Relaxed structures: Fm-3m RbH(100) on Fm-3m SrS(100)

5 cells of RbH(100) on 5 of SrS(100), with [03-1] along [01-3]; the film is strained by +1.1% and +1.1% in the plane and −0.1% along its normal. The learned potential PET-MAD placed the film on the substrate, for up to three pairs of terminations. DFT then relaxed up to 6 Å on each side of the interface, with the rest of the substrate held and the rest of the film rigid, and the same atoms of each slab alone.

The interface (35 H, 35 Rb, 30 S and 30 Sr atoms), relaxed in r2SCAN+rVV10:
130
Lattice="4.2603 8.5205 0 -8.5205 4.2603 0 0 0 50.4" pbc="T T F"
S -8.517 4.264 7.145
S -4.257 4.264 7.145
S 0.004 4.264 7.145
S -4.257 8.524 7.145
S 0.004 8.524 7.145
Sr -2.126 2.133 7.191
Sr -6.387 6.393 7.191
Sr -2.126 6.393 7.191
Sr 2.134 6.393 7.191
Sr -2.126 10.653 7.191
S -2.127 2.134 10.148
Sr -8.516 4.264 10.133
Sr -4.255 4.264 10.133
Sr 0.005 4.264 10.133
S -6.387 6.395 10.148
S -2.127 6.395 10.148
S 2.133 6.395 10.148
Sr -4.255 8.524 10.133
Sr 0.005 8.524 10.133
S -2.127 10.655 10.148
S 0 0 13.155
Sr -2.13 2.13 13.155
S -4.26 4.26 13.155
S 0 4.26 13.155
Sr -6.39 6.39 13.155
Sr -2.13 6.39 13.155
Sr 2.13 6.39 13.155
S -4.26 8.521 13.155
S 0 8.521 13.155
Sr -2.13 10.651 13.155
Sr 0 0 16.168
S -2.13 2.13 16.168
Sr -4.26 4.26 16.168
Sr 0 4.26 16.168
S -6.39 6.39 16.168
S -2.13 6.39 16.168
S 2.13 6.39 16.168
Sr -4.26 8.521 16.168
Sr 0 8.521 16.168
S -2.13 10.651 16.168
S -0.001 0 19.184
Sr -2.132 2.127 19.171
S -4.259 4.261 19.185
S 0 4.259 19.175
Sr -6.388 6.388 19.171
Sr -2.132 6.392 19.171
Sr 2.132 6.391 19.171
S -4.261 8.519 19.183
S 0.001 8.519 19.184
Sr -2.13 10.649 19.166
S -2.127 10.651 22.135
S -2.121 2.135 22.161
Sr -4.272 4.255 22.198
Sr 0.002 4.261 22.152
S -6.396 6.396 22.161
S -2.126 6.378 22.158
S 2.122 6.385 22.158
Sr -4.246 8.525 22.201
Sr -0.004 8.53 22.199
Sr -4.255 12.764 22.196
H -4.188 8.512 24.912
H 0.011 8.585 24.932
H -4.274 12.692 24.948
H -4.34 4.279 24.979
H 0.006 4.265 25.039
Rb -1.962 2.09 25.268
Rb -2.17 6.246 25.271
Rb 1.993 6.428 25.274
Rb -6.365 6.543 25.272
Rb -2.112 10.647 25.288
Rb 0.135 4.291 28.316
H -0.349 1.366 28.421
H -2.785 4.787 28.437
Rb -5.696 5.051 28.413
H 0.649 7.232 28.432
H -5.44 8.05 28.436
Rb -4.877 11.217 28.397
Rb -2.492 7.782 28.453
Rb 0.906 10.162 28.461
H -1.988 10.675 28.461
Rb -0.276 1.32 31.365
H -3.258 1.746 31.365
H 0.15 4.302 31.365
Rb -2.832 4.728 31.365
H -5.814 5.154 31.365
Rb 0.576 7.285 31.365
H -2.406 7.711 31.365
Rb -5.388 8.137 31.365
Rb -1.98 10.693 31.365
H -4.962 11.119 31.365
H -0.276 1.32 34.343
Rb -3.258 1.746 34.343
Rb 0.15 4.302 34.343
H -2.832 4.728 34.343
Rb -5.814 5.154 34.343
H 0.576 7.285 34.343
Rb -2.406 7.711 34.343
H -5.388 8.137 34.343
H -1.98 10.693 34.343
Rb -4.962 11.119 34.343
Rb -0.276 1.32 37.321
H -3.258 1.746 37.321
H 0.15 4.302 37.321
Rb -2.832 4.728 37.321
H -5.814 5.154 37.321
Rb 0.576 7.285 37.321
H -2.406 7.711 37.321
Rb -5.388 8.137 37.321
Rb -1.98 10.693 37.321
H -4.962 11.119 37.321
H -0.278 1.32 40.313
Rb -3.248 1.754 40.298
Rb 0.16 4.31 40.298
H -2.834 4.728 40.313
Rb -5.804 5.162 40.298
H 0.574 7.284 40.313
Rb -2.396 7.718 40.298
H -5.39 8.136 40.313
H -1.982 10.693 40.313
Rb -4.952 11.127 40.298
H -3.265 1.738 43.201
H 0.143 4.295 43.201
H -5.822 5.147 43.201
H -2.413 7.703 43.201
H -4.97 11.111 43.201
Rb -0.277 1.318 43.273
Rb -2.834 4.726 43.273
Rb 0.575 7.282 43.273
Rb -5.39 8.134 43.273
Rb -1.982 10.69 43.273

The strained slab of Fm-3m RbH(100) alone (35 H and 35 Rb atoms), relaxed in r2SCAN+rVV10:
70
Lattice="4.2603 8.5205 0 -8.5205 4.2603 0 0 0 32" pbc="T T F"
Rb -0.29 1.326 7.076
Rb -2.835 4.751 7.081
Rb 0.576 7.296 7.081
Rb -5.39 8.137 7.07
Rb -1.964 10.704 7.078
H -4.972 11.118 7.135
H -3.263 1.752 7.153
H 0.134 4.308 7.154
H -5.824 5.164 7.153
H -2.411 7.723 7.152
H -0.268 1.325 10.037
H -2.836 4.735 10.034
H 0.588 7.29 10.045
H -5.379 8.153 10.038
H -1.972 10.705 10.035
Rb -4.94 11.136 10.043
Rb -3.253 1.765 10.063
Rb 0.175 4.302 10.059
Rb -5.808 5.163 10.061
Rb -2.41 7.715 10.056
Rb -0.272 1.327 13.022
H -3.254 1.753 13.022
H 0.154 4.31 13.022
Rb -2.828 4.736 13.022
H -5.811 5.162 13.022
Rb 0.58 7.292 13.022
H -2.402 7.718 13.022
Rb -5.384 8.144 13.022
Rb -1.976 10.7 13.022
H -4.958 11.126 13.022
H -0.272 1.327 16
Rb -3.254 1.753 16
Rb 0.154 4.31 16
H -2.828 4.736 16
Rb -5.811 5.162 16
H 0.58 7.292 16
Rb -2.402 7.718 16
H -5.384 8.144 16
H -1.976 10.7 16
Rb -4.958 11.126 16
Rb -0.272 1.327 18.978
H -3.254 1.753 18.978
H 0.154 4.31 18.978
Rb -2.828 4.736 18.978
H -5.811 5.162 18.978
Rb 0.58 7.292 18.978
H -2.402 7.718 18.978
Rb -5.384 8.144 18.978
Rb -1.976 10.7 18.978
H -4.958 11.126 18.978
H -0.274 1.327 21.97
Rb -3.244 1.761 21.954
Rb 0.164 4.317 21.954
H -2.83 4.735 21.97
Rb -5.8 5.17 21.954
H 0.578 7.292 21.97
Rb -2.392 7.726 21.954
H -5.386 8.144 21.97
H -1.978 10.7 21.97
Rb -4.948 11.134 21.954
Rb -0.274 1.325 24.93
H -3.262 1.746 24.858
H 0.147 4.302 24.858
Rb -2.83 4.733 24.93
H -5.818 5.154 24.858
Rb 0.578 7.289 24.93
H -2.41 7.71 24.858
Rb -5.386 8.141 24.93
Rb -1.978 10.697 24.93
H -4.966 11.118 24.858
